Relaxed point defects in Sn2O3 (P21/c)

Each is one defect in a periodic cell, named by the atoms that it adds and removes. Nearby atoms may have rearranged, and its site needn't be the most stable one. Unless it was free, the lattice is the bulk crystal's, which may come from another functional.

One Sn vacancy (O48Sn31, charge -2), loosely relaxed in r2SCAN+rVV10:
79
Lattice="1.2419 9.6172 -5.6077 -1.2419 9.6172 5.6077 9.8067 0 5.5218" pbc="T T T"
O 1.592 8.688 -4.741
Sn 2.198 7.245 -3.356
Sn 2.105 11.992 -3.352
O 2.602 5.707 -2.017
O 2.622 10.708 -1.967
O 0.904 13.032 -1.986
O 0.996 8.145 -1.939
Sn 1.492 4.782 -0.56
Sn 1.621 9.636 -0.642
Sn 1.465 14.431 -0.605
O 3.329 13.535 -0.358
O 3.357 3.882 -0.336
O 3.341 8.778 -0.139
O 7.68 10.465 0.227
Sn 9.568 9.604 0.521
O 1.962 1.502 0.736
O 1.983 15.85 0.742
O 2.005 6.217 0.806
O 0.387 8.684 0.847
O 1.976 11.086 0.799
O 0.327 3.845 0.869
Sn 3.887 7.227 0.927
Sn 3.857 11.946 0.859
O 0.328 13.483 0.854
Sn 3.841 2.361 0.994
Sn 3.86 16.816 0.994
Sn 6.521 14.439 1.749
Sn 6.537 4.823 1.754
Sn 6.539 9.588 1.78
O 10.034 11.113 1.829
O 10.122 6.29 1.861
O 8.429 8.652 1.944
O 8.382 13.464 1.933
Sn 0.865 7.214 2.196
Sn 0.873 12.032 2.218
O 2.707 3.357 2.434
O 2.747 12.902 2.456
O 2.803 17.586 2.512
O 2.735 8.013 2.571
O 7.093 1.511 3.031
O 7.116 6.329 3.045
O 7.073 11.144 3.048
O 7.069 15.971 3.029
Sn 8.993 7.212 3.32
Sn 8.937 12.025 3.327
O 1.352 5.757 3.565
O 1.376 10.568 3.58
Sn 3.231 4.859 3.743
O -0.275 8.153 3.664
O -0.281 12.95 3.672
Sn 3.249 14.437 3.75
Sn 3.241 9.606 3.76
Sn 5.922 2.382 4.554
Sn 5.952 7.231 4.555
O 9.489 10.55 4.649
Sn 5.93 12.026 4.587
Sn 5.891 16.879 4.558
O 7.778 3.346 4.741
O 9.46 5.718 4.672
O 7.834 8.159 4.739
O 9.43 15.366 4.655
O 7.798 17.798 4.733
O 7.79 12.988 4.753
Sn 0.242 9.627 5.027
O 2.101 8.762 5.306
O 6.464 5.684 5.833
O 6.495 10.483 5.841
O 6.46 15.326 5.843
Sn 8.321 4.781 6.136
Sn 8.386 9.611 6.102
Sn 8.323 14.442 6.133
Sn 5.33 9.582 7.354
O 8.826 6.28 7.462
O 7.214 8.663 7.529
O 8.843 11.092 7.467
O 7.176 13.478 7.551
Sn 7.701 7.227 8.923
Sn 7.703 12.025 8.919
O 8.202 10.541 10.257

One Sn vacancy (O48Sn31, charge -4), loosely relaxed in r2SCAN+rVV10:
79
Lattice="1.2419 9.6172 -5.6077 -1.2419 9.6172 5.6077 9.8067 0 5.5218" pbc="T T T"
O 1.571 8.66 -4.761
Sn 2.063 7.2 -3.353
Sn 2.154 12.009 -3.275
O 2.639 5.719 -2.031
O 0.993 8.117 -1.976
O 0.922 13.033 -1.979
Sn 4.613 9.612 -1.916
O 3.017 10.932 -1.785
Sn 1.506 4.812 -0.571
Sn 1.446 14.468 -0.607
O 3.357 3.874 -0.36
O 3.265 13.537 -0.385
O 3.866 8.822 -0.225
O 7.697 10.508 0.251
Sn 3.618 11.541 0.361
Sn 9.566 9.618 0.552
O 2.052 6.232 0.791
O 0.31 13.506 0.837
O 1.965 15.891 0.788
O 2.023 1.394 0.895
O 0.37 3.817 0.869
Sn 3.932 7.218 0.948
O 0.226 8.509 0.859
O 1.827 10.919 0.892
Sn 3.882 2.409 0.985
Sn 3.842 16.816 0.954
Sn 6.529 4.828 1.797
Sn 6.508 9.626 1.782
Sn 6.551 14.38 1.764
O 10.026 6.239 1.855
O 8.399 8.677 1.942
O 10.127 11.089 1.88
O 8.408 13.41 1.902
Sn 0.857 7.233 2.166
Sn 0.892 12.036 2.206
O 2.727 3.475 2.364
O 2.737 12.888 2.441
O 2.69 17.721 2.449
O 2.743 8.092 2.486
O 7.102 1.477 3.046
O 6.966 11.25 2.968
O 7.087 15.948 3.035
O 7.14 6.316 3.075
Sn 8.92 12.013 3.33
Sn 9.01 7.289 3.388
O 1.379 5.838 3.602
O -0.271 8.149 3.708
Sn 3.22 9.683 3.695
O 1.365 10.636 3.7
O -0.285 12.989 3.661
Sn 3.268 14.362 3.68
Sn 3.229 4.867 3.79
Sn 5.898 2.373 4.527
Sn 5.952 7.204 4.566
O 9.284 10.635 4.627
Sn 5.901 12.04 4.594
Sn 5.919 16.84 4.555
O 9.458 0.954 4.701
O 7.787 3.347 4.729
O 9.46 5.718 4.699
O 7.755 8.191 4.726
O 7.715 13.104 4.657
O 9.426 15.406 4.681
O 7.788 17.812 4.737
Sn 0.239 9.622 5.056
O 2.118 8.741 5.282
O 6.511 10.522 5.844
O 6.486 5.673 5.861
O 6.423 15.32 5.861
Sn 8.35 4.76 6.143
Sn 8.465 9.631 6.086
Sn 8.291 14.421 6.119
Sn 5.357 9.593 7.307
O 7.205 8.661 7.521
O 8.845 11.088 7.523
O 7.139 13.426 7.516
O 8.835 6.173 7.555
Sn 7.709 7.247 8.913
Sn 7.711 12.023 8.925

One Sn vacancy (O48Sn31, charge -1, atomic moments summing to 0.8 μB), loosely relaxed in r2SCAN+rVV10:
79
Lattice="1.2419 9.6172 -5.6077 -1.2419 9.6172 5.6077 9.8067 0 5.5218" pbc="T T T"
O 1.593 8.682 -4.742
Sn 2.183 7.237 -3.355
Sn 2.107 11.99 -3.346
O 2.606 5.705 -2.012
O 0.901 13.034 -1.987
O 0.994 8.146 -1.939
O 2.636 10.722 -1.949
Sn 1.489 4.777 -0.56
Sn 1.618 9.639 -0.646
Sn 1.463 14.43 -0.604
O 3.331 13.534 -0.353
O 3.355 3.87 -0.326
O 3.349 8.789 -0.134
O 7.679 10.469 0.221
Sn 9.57 9.602 0.52
O 1.974 1.494 0.747
O 2.005 15.853 0.748
O 2.019 6.217 0.809
O 0.389 8.685 0.845
O 1.981 11.083 0.805
O 0.332 3.844 0.874
Sn 3.87 7.242 0.936
Sn 3.854 11.947 0.869
O 0.331 13.483 0.856
Sn 3.844 2.358 1.01
Sn 3.847 16.849 1.024
Sn 6.546 4.828 1.735
Sn 6.53 14.449 1.735
Sn 6.543 9.583 1.757
O 10.039 11.107 1.831
O 10.119 6.284 1.861
O 8.421 8.647 1.938
O 8.372 13.457 1.922
Sn 0.86 7.215 2.194
Sn 0.87 12.028 2.218
O 2.717 3.361 2.445
O 2.747 12.902 2.46
O 2.785 17.603 2.531
O 2.741 8.015 2.579
O 7.083 1.503 3.03
O 7.114 6.321 3.038
O 7.068 11.128 3.039
O 7.072 15.965 3.027
Sn 8.994 7.21 3.319
Sn 8.938 12.02 3.322
O 1.351 5.76 3.567
O 1.381 10.564 3.585
O -0.273 8.156 3.662
O -0.282 12.946 3.671
Sn 3.219 4.864 3.753
Sn 3.241 9.615 3.765
Sn 3.237 14.422 3.765
Sn 5.962 7.232 4.543
Sn 5.929 2.395 4.555
O 9.487 10.549 4.649
Sn 5.933 12.025 4.565
Sn 5.904 16.88 4.551
O 7.781 3.347 4.735
O 9.463 5.72 4.674
O 7.831 8.161 4.734
O 7.784 12.984 4.744
O 9.434 15.37 4.659
O 7.799 17.8 4.728
Sn 0.237 9.628 5.028
O 2.109 8.756 5.31
O 6.466 5.689 5.824
O 6.478 10.485 5.834
O 6.464 15.328 5.836
Sn 8.325 4.781 6.134
Sn 8.383 9.61 6.1
Sn 8.325 14.437 6.129
Sn 5.331 9.589 7.348
O 8.824 6.281 7.461
O 7.198 8.662 7.524
O 8.84 11.09 7.464
O 7.166 13.471 7.542
Sn 7.704 7.226 8.923
Sn 7.703 12.02 8.916
O 8.202 10.541 10.258

One Sn vacancy (O48Sn31, charge -3, atomic moments summing to 0.7 μB), loosely relaxed in r2SCAN+rVV10:
79
Lattice="1.2419 9.6172 -5.6077 -1.2419 9.6172 5.6077 9.8067 0 5.5218" pbc="T T T"
O 1.591 8.66 -4.748
Sn 2.071 7.178 -3.364
Sn 2.126 12.035 -3.346
Sn 4.675 9.652 -2.057
O 2.652 5.695 -2.049
O 0.935 13.011 -1.97
O 1.05 8.091 -1.946
O 2.962 10.866 -1.892
Sn 1.513 4.837 -0.576
Sn 1.445 14.457 -0.606
O 3.353 3.882 -0.362
O 3.254 13.436 -0.411
O 3.985 9.201 -0.136
Sn 3.338 11.371 0.119
O 7.689 10.467 0.274
Sn 9.58 9.609 0.552
O 2.064 6.27 0.785
O 1.629 10.878 0.85
O 1.99 15.866 0.79
O 2.024 1.403 0.871
O 0.371 3.854 0.862
Sn 3.885 7.369 0.89
O 0.225 8.488 0.863
O 0.317 13.512 0.855
Sn 3.863 16.79 0.949
Sn 3.888 2.416 0.966
Sn 6.538 4.852 1.803
Sn 6.549 14.379 1.767
O 10.029 6.241 1.866
Sn 6.563 9.582 1.863
O 10.116 11.106 1.856
O 8.413 13.419 1.905
O 8.447 8.679 1.974
Sn 0.857 7.225 2.186
Sn 0.872 12.052 2.248
O 2.724 3.449 2.369
O 2.739 12.81 2.447
O 2.742 8.137 2.476
O 2.721 17.666 2.498
O 6.951 11.277 2.965
O 7.086 15.948 3.039
O 7.079 1.484 3.068
O 7.156 6.336 3.077
Sn 8.917 12.018 3.329
Sn 9.043 7.302 3.42
O 1.404 5.822 3.622
O -0.264 8.134 3.721
O 1.372 10.618 3.693
O -0.305 12.994 3.685
Sn 3.276 14.319 3.655
Sn 3.243 4.825 3.8
Sn 3.237 9.685 3.756
Sn 5.924 16.847 4.549
Sn 5.918 2.362 4.584
Sn 5.957 7.212 4.565
O 9.262 10.591 4.58
Sn 5.912 12.053 4.622
O 7.78 3.352 4.743
O 9.462 5.727 4.708
O 7.758 8.194 4.739
O 7.731 13.104 4.673
O 9.435 15.403 4.69
O 7.794 17.801 4.75
Sn 0.236 9.618 5.049
O 2.116 8.735 5.306
O 6.482 5.685 5.865
O 6.524 10.526 5.859
O 6.424 15.334 5.861
Sn 8.341 4.78 6.144
Sn 8.479 9.637 6.095
Sn 8.294 14.428 6.128
Sn 5.374 9.589 7.311
O 7.221 8.668 7.539
O 8.835 11.099 7.532
O 7.124 13.431 7.518
O 8.844 6.164 7.573
Sn 7.71 7.241 8.92
Sn 7.694 12.025 8.93
O 8.214 10.565 10.306

One O vacancy (O47Sn32, charge +2), loosely relaxed in r2SCAN+rVV10:
79
Lattice="1.2419 9.6172 -5.6077 -1.2419 9.6172 5.6077 9.8067 0 5.5218" pbc="T T T"
O 1.681 8.783 -4.712
Sn 2.118 7.222 -3.388
Sn 2.034 12.131 -3.252
O 2.633 5.753 -2.05
O 2.639 10.575 -2.094
O 0.977 8.152 -1.949
O 0.889 12.998 -1.873
Sn 4.536 9.628 -1.831
Sn 1.506 4.807 -0.622
Sn 1.477 9.628 -0.614
Sn 1.472 14.475 -0.563
O 3.399 3.928 -0.358
O 3.313 13.511 -0.378
O 3.342 8.764 -0.323
O 7.728 10.492 0.271
Sn 9.592 9.62 0.542
O 0.382 3.802 0.835
O 2.058 6.214 0.768
O 0.346 8.652 0.832
O 1.991 11.054 0.773
O 2.016 15.931 0.762
Sn 3.876 11.992 0.929
O 0.338 13.518 0.877
Sn 4.249 2.684 1.008
Sn 3.898 7.25 0.98
Sn 3.892 16.878 0.96
Sn 6.555 4.82 1.763
O 10.085 6.303 1.846
Sn 6.555 9.585 1.781
Sn 6.522 14.395 1.753
O 10.094 11.115 1.889
O 8.399 13.45 1.933
O 8.443 8.665 1.957
Sn 0.854 7.138 2.127
Sn 0.855 12.027 2.188
O 2.713 3.197 2.368
O 2.679 8.091 2.506
O 2.726 12.893 2.451
O 2.75 17.698 2.517
O 7.034 15.941 3.048
O 7.109 1.489 3.063
O 7.077 6.306 3.052
O 7.034 11.142 3.063
Sn 8.953 7.208 3.325
Sn 8.883 12.024 3.332
O 1.361 5.716 3.54
O -0.295 8.045 3.585
O 1.356 10.627 3.649
O -0.272 12.968 3.648
Sn 3.228 4.795 3.732
Sn 3.277 14.462 3.679
Sn 3.238 9.655 3.764
Sn 5.934 2.378 4.584
Sn 5.922 7.214 4.582
Sn 5.911 12.014 4.61
Sn 5.947 16.888 4.601
O 9.534 0.99 4.726
O 7.804 3.334 4.735
O 9.475 5.726 4.675
O 7.794 8.149 4.736
O 9.446 10.552 4.661
O 9.441 15.369 4.673
O 7.858 17.793 4.745
Sn 0.176 9.479 4.843
O 7.763 12.984 4.761
O 2.057 8.879 5.375
O 6.447 5.663 5.84
O 6.46 10.472 5.863
O 6.44 15.315 5.859
Sn 8.309 4.761 6.096
Sn 8.324 9.589 6.113
Sn 8.31 14.429 6.127
O 8.83 6.209 7.442
Sn 5.326 9.571 7.396
O 7.184 8.621 7.535
O 8.844 11.055 7.486
O 7.151 13.469 7.546
Sn 7.66 7.144 8.878
Sn 7.709 12.028 8.914

One O vacancy (O47Sn32, charge -2), loosely relaxed in r2SCAN+rVV10:
79
Lattice="1.2419 9.6172 -5.6077 -1.2419 9.6172 5.6077 9.8067 0 5.5218" pbc="T T T"
O 1.607 8.691 -4.743
Sn 2.111 7.199 -3.41
Sn 2.238 12.144 -3.305
O 2.628 5.752 -2.027
O 2.651 10.509 -1.98
O 0.972 8.138 -1.948
O 0.879 12.978 -1.866
Sn 4.503 9.569 -1.83
Sn 1.485 4.815 -0.593
Sn 1.488 9.596 -0.582
Sn 1.499 14.432 -0.6
O 3.356 13.484 -0.379
O 3.368 3.915 -0.313
O 3.355 8.674 -0.293
O 7.707 10.544 0.234
Sn 9.594 9.672 0.539
O 2.105 1.452 0.803
O 0.309 3.91 0.816
O 2.022 6.244 0.81
O 1.999 11.054 0.785
O 2.029 15.851 0.781
O 0.331 8.662 0.861
Sn 3.877 11.994 0.936
O 0.354 13.51 0.89
Sn 3.915 16.774 0.93
Sn 4.03 2.351 0.965
Sn 3.891 7.195 1.042
Sn 6.546 4.793 1.749
Sn 6.541 9.632 1.737
O 10.072 6.292 1.844
Sn 6.53 14.432 1.771
O 8.424 8.699 1.941
O 10.147 11.129 1.877
O 8.398 13.476 1.923
Sn 0.869 7.212 2.237
Sn 0.862 12.01 2.206
O 2.71 8.149 2.493
O 2.728 12.907 2.46
O 2.745 17.671 2.467
O 7.063 1.529 3.032
O 7.073 6.343 3.015
O 7.073 11.138 3.04
O 7.092 15.967 3.058
Sn 8.931 7.24 3.308
Sn 8.94 12.021 3.303
Sn 3.146 4.436 3.395
O 1.379 5.731 3.552
O 1.39 10.563 3.563
O -0.264 8.174 3.688
O -0.266 12.952 3.662
Sn 3.288 9.672 3.829
Sn 3.261 14.421 3.763
Sn 5.893 2.453 4.538
Sn 5.866 7.189 4.523
Sn 5.897 12.048 4.549
O 9.451 5.772 4.64
Sn 5.946 16.87 4.577
O 7.778 3.382 4.711
O 7.751 8.166 4.737
O 9.447 10.523 4.654
O 7.783 12.973 4.744
O 9.463 15.398 4.681
O 7.81 17.826 4.767
Sn 0.282 9.658 5.045
O 2.116 8.686 5.273
O 6.438 5.706 5.845
O 6.449 10.517 5.835
O 6.468 15.318 5.836
Sn 8.306 4.826 6.107
Sn 8.304 9.604 6.109
Sn 8.329 14.42 6.107
Sn 5.264 9.633 7.334
O 8.816 6.312 7.465
O 8.826 11.09 7.452
O 7.192 13.478 7.544
O 7.162 8.695 7.56
Sn 7.708 7.257 8.94
Sn 7.697 12.032 8.92
O 8.239 10.572 10.268

One O vacancy (O47Sn32, charge -4), loosely relaxed in r2SCAN+rVV10:
79
Lattice="1.2419 9.6172 -5.6077 -1.2419 9.6172 5.6077 9.8067 0 5.5218" pbc="T T T"
O 1.509 8.628 -4.702
Sn 2.203 11.966 -3.516
Sn 2.107 7.187 -3.404
O 2.64 5.745 -2.015
Sn 4.539 9.692 -1.975
O 2.65 10.556 -1.96
O 0.987 12.938 -1.962
O 0.966 8.115 -1.918
Sn 1.465 4.811 -0.58
Sn 1.524 9.6 -0.588
Sn 1.484 14.404 -0.632
O 3.399 8.702 -0.363
O 3.289 3.815 -0.3
O 3.369 13.581 -0.313
O 7.656 10.484 0.233
Sn 9.551 9.618 0.515
O 2.022 11.116 0.725
O 1.978 6.295 0.763
O 1.996 15.84 0.762
O 0.273 3.974 0.852
Sn 3.895 7.153 0.876
O 0.359 8.716 0.884
Sn 3.893 12.029 0.934
O 0.347 13.478 0.857
Sn 3.925 16.694 0.968
Sn 3.873 2.249 1.08
Sn 6.477 4.797 1.751
Sn 6.517 9.594 1.766
Sn 6.511 14.384 1.817
O 10.068 6.242 1.865
O 8.382 8.631 1.919
O 9.988 11.068 1.872
O 8.414 13.503 1.972
Sn 0.883 11.995 2.205
Sn 0.886 7.261 2.253
O 2.809 8.08 2.417
O 2.74 12.946 2.449
O 2.729 17.701 2.429
O 2.928 3.463 2.554
O 7.024 1.54 3.038
O 7.114 15.969 3.029
O 7.059 6.341 3.058
O 7.082 11.11 3.053
Sn 8.926 7.225 3.307
Sn 8.955 12.025 3.319
O 1.506 10.497 3.414
O 1.386 5.776 3.576
O -0.238 8.194 3.721
Sn 3.36 9.578 3.747
O -0.277 12.933 3.661
Sn 3.328 4.965 3.835
Sn 3.273 14.366 3.855
Sn 5.86 12.079 4.526
Sn 5.903 16.81 4.524
Sn 5.865 2.421 4.583
O 9.43 5.76 4.627
Sn 5.894 7.246 4.571
O 7.734 3.394 4.74
O 9.478 10.544 4.669
O 9.444 15.347 4.659
O 7.801 8.179 4.761
O 7.8 12.945 4.773
O 7.76 17.775 4.756
O 2.298 8.486 5.155
Sn 0.405 9.752 5.167
O 6.445 10.525 5.829
O 6.444 15.287 5.832
O 6.421 5.726 5.878
Sn 8.281 4.86 6.121
Sn 8.315 9.636 6.117
Sn 8.309 14.396 6.13
Sn 5.277 9.633 7.342
O 8.831 6.349 7.47
O 8.818 11.116 7.458
O 7.176 8.714 7.576
O 7.147 13.476 7.565
Sn 7.667 12.029 8.947
Sn 7.74 7.279 8.96
O 8.138 10.558 10.266

One O vacancy (O47Sn32, charge +1, atomic moments summing to 0.6 μB), loosely relaxed in r2SCAN+rVV10:
79
Lattice="1.2419 9.6172 -5.6077 -1.2419 9.6172 5.6077 9.8067 0 5.5218" pbc="T T T"
O 1.626 8.736 -4.718
Sn 2.105 7.207 -3.402
Sn 2.119 12 -3.417
O 2.656 10.545 -2.051
O 2.62 5.753 -2.049
O 0.969 8.145 -1.952
O 0.992 12.943 -1.965
Sn 4.53 9.595 -1.834
Sn 1.487 4.829 -0.613
Sn 1.489 9.619 -0.607
Sn 1.476 14.428 -0.611
O 3.368 3.945 -0.346
O 3.351 8.733 -0.313
O 3.337 13.543 -0.332
O 7.696 10.484 0.25
Sn 9.559 9.608 0.529
O 0.364 3.855 0.829
O 2.031 6.25 0.773
O 0.352 8.668 0.847
O 2.003 11.053 0.784
O 0.343 13.49 0.846
O 1.988 15.894 0.75
Sn 3.879 12 0.937
Sn 3.866 16.825 0.936
Sn 4.035 2.568 0.996
Sn 3.894 7.224 0.99
Sn 6.544 4.79 1.768
O 10.073 6.287 1.842
Sn 6.538 9.606 1.786
Sn 6.542 14.403 1.768
O 8.409 8.646 1.939
O 10.066 11.078 1.867
O 8.422 13.468 1.94
Sn 0.86 7.182 2.174
Sn 0.857 12.025 2.194
O 2.74 3.308 2.458
O 2.701 8.103 2.507
O 2.726 12.896 2.463
O 2.742 17.675 2.497
O 7.07 6.303 3.049
O 7.095 1.501 3.058
O 7.076 11.147 3.055
O 7.06 15.949 3.051
Sn 8.94 7.214 3.314
Sn 8.946 12.031 3.32
O 1.379 5.766 3.575
O -0.28 8.119 3.638
O 1.375 10.628 3.641
O -0.276 12.975 3.647
Sn 3.262 14.457 3.704
Sn 3.251 4.848 3.785
Sn 3.249 9.654 3.773
Sn 5.925 2.394 4.579
Sn 5.92 7.218 4.577
Sn 5.937 12.023 4.59
O 9.449 15.347 4.649
Sn 5.936 16.858 4.595
O 9.479 0.971 4.701
O 7.794 3.356 4.734
O 9.458 5.747 4.664
O 7.794 8.162 4.734
O 9.463 10.553 4.666
O 7.8 12.976 4.747
O 7.832 17.78 4.749
Sn 0.201 9.571 4.943
O 2.081 8.834 5.357
O 6.458 5.684 5.855
O 6.469 10.486 5.86
O 6.438 15.289 5.852
Sn 8.319 4.787 6.109
Sn 8.33 9.601 6.114
Sn 8.317 14.419 6.118
Sn 5.326 9.581 7.387
O 8.84 6.252 7.459
O 7.191 8.641 7.542
O 8.843 11.065 7.486
O 7.159 13.459 7.536
Sn 7.687 7.184 8.903
Sn 7.703 12.035 8.92

One O vacancy (O47Sn32, charge -1, atomic moments summing to 0.6 μB), loosely relaxed in r2SCAN+rVV10:
79
Lattice="1.2419 9.6172 -5.6077 -1.2419 9.6172 5.6077 9.8067 0 5.5218" pbc="T T T"
O 1.607 8.682 -4.748
Sn 2.108 7.204 -3.402
Sn 2.24 12.137 -3.317
O 2.622 5.76 -2.018
O 2.66 10.539 -1.983
O 0.974 8.148 -1.946
O 0.904 12.98 -1.881
Sn 4.511 9.578 -1.828
Sn 1.477 4.815 -0.596
Sn 1.49 9.613 -0.59
Sn 1.481 14.438 -0.587
O 3.338 13.505 -0.368
O 3.354 3.921 -0.306
O 3.345 8.688 -0.303
O 7.73 10.541 0.25
Sn 9.603 9.664 0.543
O 2.064 1.448 0.79
O 0.316 3.895 0.822
O 2.016 6.227 0.818
O 0.336 8.665 0.849
O 2 11.058 0.788
O 2.016 15.856 0.79
Sn 4 2.296 0.865
Sn 3.875 12.008 0.942
O 0.351 13.508 0.888
Sn 3.894 16.787 0.928
Sn 3.882 7.196 1.023
Sn 6.551 4.79 1.75
Sn 6.556 9.629 1.748
Sn 6.541 14.424 1.784
O 10.076 6.288 1.857
O 8.439 8.699 1.949
O 10.166 11.127 1.88
O 8.411 13.471 1.925
Sn 0.855 7.214 2.219
Sn 0.86 12.013 2.207
O 2.7 8.132 2.484
O 2.723 12.911 2.468
O 2.74 17.681 2.473
O 7.077 1.525 3.04
O 7.088 6.336 3.02
O 7.086 11.145 3.044
O 7.087 15.974 3.055
Sn 8.939 7.24 3.313
Sn 8.956 12.023 3.302
Sn 3.048 4.457 3.387
O 1.346 5.757 3.569
O 1.384 10.569 3.569
O -0.271 8.17 3.674
O -0.269 12.956 3.661
Sn 3.272 9.661 3.793
Sn 3.255 14.432 3.767
Sn 5.889 7.185 4.527
Sn 5.915 2.437 4.554
Sn 5.925 12.049 4.563
Sn 5.947 16.869 4.591
O 7.788 3.383 4.714
O 9.454 5.773 4.654
O 7.758 8.169 4.734
O 9.453 10.532 4.654
O 7.804 12.979 4.739
O 9.458 15.395 4.683
O 7.813 17.826 4.766
Sn 0.265 9.645 5.028
O 2.109 8.708 5.273
O 6.44 5.689 5.842
O 6.461 10.511 5.841
O 6.475 15.314 5.841
Sn 8.312 4.818 6.111
Sn 8.315 9.606 6.108
Sn 8.33 14.422 6.116
Sn 5.295 9.62 7.353
O 8.812 6.306 7.463
O 8.833 11.085 7.458
O 7.193 13.47 7.541
O 7.174 8.684 7.554
Sn 7.704 7.249 8.941
Sn 7.703 12.03 8.92
O 8.233 10.568 10.268

One interstitial Sn atom (O48Sn33, charge +2), loosely relaxed in r2SCAN+rVV10:
81
Lattice="1.2419 9.6172 -5.6077 -1.2419 9.6172 5.6077 9.8067 0 5.5218" pbc="T T T"
O 1.589 8.646 -4.752
Sn 2.087 7.192 -3.398
Sn 2.065 12.009 -3.383
O 2.609 5.795 -1.986
O 0.959 8.159 -1.95
O 2.612 10.574 -2.02
Sn 4.486 9.631 -1.898
O 0.938 12.961 -1.941
Sn 1.492 4.827 -0.562
Sn 1.471 9.629 -0.601
Sn 1.475 14.394 -0.57
O 3.366 3.94 -0.314
O 3.349 8.75 -0.342
O 3.345 13.517 -0.344
O 7.703 10.427 0.15
Sn 9.576 9.586 0.541
O 1.94 1.43 0.784
O 2.049 6.249 0.817
O 2.013 11.045 0.791
O 0.284 13.433 0.834
O 1.994 15.825 0.808
Sn 3.779 2.351 0.943
O 0.346 3.853 0.855
O 0.381 8.669 0.878
Sn 3.854 12.005 0.942
Sn 3.859 16.778 0.93
Sn 3.862 7.272 0.95
Sn 6.139 5.303 1.693
Sn 6.559 9.525 1.686
Sn 6.557 14.512 1.713
O 10.056 6.238 1.89
O 8.417 8.615 1.921
O 10.047 11.076 1.88
O 8.388 13.471 1.939
Sn 0.882 7.194 2.231
Sn 0.855 12 2.201
O 2.681 12.947 2.431
O 2.69 3.277 2.472
O 2.754 8.095 2.504
O 2.723 17.683 2.465
O 7.131 11.06 2.947
O 7.09 15.972 3.049
O 7.027 6.455 3.087
Sn 8.949 7.219 3.346
Sn 8.925 12.026 3.349
O 1.378 5.759 3.619
O 1.392 10.583 3.608
Sn 3.237 4.82 3.741
O -0.231 8.114 3.699
Sn 5.743 12.373 3.703
O -0.223 12.969 3.691
Sn 3.213 14.47 3.722
Sn 3.272 9.658 3.769
Sn 5.919 2.424 4.601
Sn 5.939 16.88 4.569
O 9.451 5.729 4.678
Sn 5.946 7.34 4.659
O 9.447 10.585 4.721
O 7.645 12.994 4.684
O 9.442 15.321 4.708
O 7.817 17.788 4.732
O 7.802 3.326 4.78
O 7.842 8.189 4.782
Sn 0.255 9.592 5.018
O 2.138 8.752 5.305
O 6.491 5.721 5.834
O 6.417 15.349 5.89
O 6.403 10.319 5.981
Sn 8.334 4.794 6.15
Sn 8.273 14.411 6.135
Sn 8.355 9.594 6.175
Sn 5.747 12.196 6.539
O 8.873 6.232 7.511
O 8.828 11.06 7.531
O 7.203 13.346 7.538
O 7.285 8.567 7.609
Sn 5.372 9.263 7.557
O 5.816 11.218 8.496
Sn 7.759 7.159 8.989
Sn 7.788 12.041 9.048
O 8.212 10.51 10.288

One interstitial Sn atom (O48Sn33, charge +4), loosely relaxed in r2SCAN+rVV10:
81
Lattice="1.2419 9.6172 -5.6077 -1.2419 9.6172 5.6077 9.8067 0 5.5218" pbc="T T T"
Sn 2.069 11.966 -3.566
O 3.846 8.15 -3.143
O 0.822 8.237 -2.227
O 2.542 10.621 -2.003
O 0.927 12.92 -1.996
O 2.506 6.103 -1.79
Sn 4.44 9.646 -1.838
Sn 1.453 4.742 -0.563
Sn 1.463 11.514 -0.586
Sn 1.472 14.55 -0.61
Sn 1.668 7.855 -0.52
O 3.092 13.154 -0.38
O 3.305 3.965 -0.323
O 3.496 8.568 -0.244
O 7.678 10.55 0.241
Sn 9.518 9.618 0.418
O 0.427 13.206 0.652
O 2.043 1.383 0.786
O 0.287 3.885 0.835
O 2.023 6.33 0.805
O 0.283 18.271 0.763
Sn 3.907 2.393 0.934
O 0.407 8.576 0.857
O 2.09 15.765 0.869
O 2.213 10.991 1.15
Sn 3.939 16.9 1.069
Sn 4.203 7.284 1.328
Sn 4.057 12.201 1.323
Sn 6.553 4.707 1.747
Sn 6.484 9.586 1.659
Sn 6.501 14.511 1.718
O 10.1 6.109 1.815
O 8.32 8.564 1.752
O 10.032 11.07 1.791
O 8.344 13.47 1.789
Sn 0.8 16.802 2.028
O 2.664 3.282 2.402
Sn 0.893 7.181 2.379
Sn 0.926 12.037 2.416
O 2.741 8.1 2.569
O 2.661 13.164 2.562
O 6.986 11.047 3.01
O 7.088 1.483 3.066
O 7.053 6.23 3.071
Sn 8.848 7.152 3.131
Sn 8.772 12.007 3.107
O 7.069 15.938 3.068
O 1.475 5.708 3.645
O -0.329 13.054 3.611
O -0.288 8.137 3.697
O 1.476 10.643 3.756
Sn 3.281 4.581 3.854
Sn 3.313 9.608 3.882
Sn 3.229 14.644 3.892
Sn 5.949 2.46 4.549
O 7.814 3.465 4.63
Sn 5.961 7.301 4.561
O 7.853 8.225 4.617
O 9.459 10.712 4.641
Sn 5.873 11.989 4.574
O 7.728 13.015 4.558
Sn 5.931 16.847 4.607
O 7.782 17.837 4.633
O 9.563 5.936 4.715
O 9.46 15.386 4.695
Sn 0.243 9.608 5.012
O 2.078 8.662 5.292
O 6.475 5.82 5.878
O 6.548 10.532 5.859
O 6.463 15.289 5.867
Sn 8.288 14.314 6.016
Sn 8.294 4.883 6.056
Sn 8.412 9.613 6.06
Sn 5.368 9.591 7.343
O 7.178 13.343 7.422
O 8.896 6.197 7.547
O 7.244 8.63 7.451
O 8.967 11.019 7.51
Sn 7.675 7.219 8.867
Sn 7.69 11.983 8.863
O 8.252 10.616 10.283
